Relaxed crystal structures

Nb3Ag2 (I4/mmm), relaxed in r2SCAN+rVV10:
{"group": "I4/mmm", "cell": {"a": 3.363, "c": 15.446}, "sites": [["Nb", "2a", 0, 0, 0], ["Nb", "4e", 0, 0, 0.4034], ["Ag", "4e", 0, 0, 0.2029]]}

Nb3Au2 (I4/mmm), relaxed in r2SCAN+rVV10:
{"group": "I4/mmm", "cell": {"a": 3.391, "c": 15.214}, "sites": [["Nb", "2a", 0, 0, 0], ["Nb", "4e", 0, 0, 0.3996], ["Au", "4e", 0, 0, 0.1997]]}

Mg2Au3 (I4/mmm), relaxed in r2SCAN+rVV10:
{"group": "I4/mmm", "cell": {"a": 3.399, "c": 14.911}, "sites": [["Mg", "4e", 0, 0, 0.3951], ["Au", "2a", 0, 0, 0], ["Au", "4e", 0, 0, 0.1954]]}

Nb2Au3 (I4/mmm), relaxed in r2SCAN+rVV10:
{"group": "I4/mmm", "cell": {"a": 2.896, "c": 20.537}, "sites": [["Nb", "4e", 0, 0, 0.3996], ["Au", "2a", 0, 0, 0], ["Au", "4e", 0, 0, 0.1977]]}

Co2Al3 (I4/mmm), relaxed in r2SCAN+rVV10:
{"group": "I4/mmm", "cell": {"a": 2.943, "c": 13.995}, "sites": [["Co", "4e", 0, 0, 0.3982], ["Al", "2a", 0, 0, 0], ["Al", "4e", 0, 0, 0.1899]]}

Nb3Ni2 (I4/mmm), relaxed in r2SCAN+rVV10:
{"group": "I4/mmm", "cell": {"a": 3.192, "c": 14.684}, "sites": [["Nb", "2a", 0, 0, 0], ["Nb", "4e", 0, 0, 0.3834], ["Ni", "4e", 0, 0, 0.205]]}

Ti3Cu2 (I4/mmm), relaxed in r2SCAN+rVV10:
{"group": "I4/mmm", "cell": {"a": 3.071, "c": 15.477}, "sites": [["Ti", "2a", 0, 0, 0], ["Ti", "4e", 0, 0, 0.3847], ["Cu", "4e", 0, 0, 0.2087]]}

La4Mg (I4/mmm), relaxed in r2SCAN+rVV10:
{"group": "I4/mmm", "cell": {"a": 3.808, "c": 24.118}, "sites": [["La", "4e", 0, 0, 0.1962], ["La", "4e", 0, 0, 0.4106], ["Mg", "2a", 0, 0, 0]]}

Tb3Zn2 (I4/mmm), relaxed in r2SCAN+rVV10:
{"group": "I4/mmm", "cell": {"a": 3.541, "c": 19.292}, "sites": [["Tb", "2a", 0, 0, 0], ["Tb", "4e", 0, 0, 0.1807], ["Zn", "4e", 0, 0, 0.4097]]}
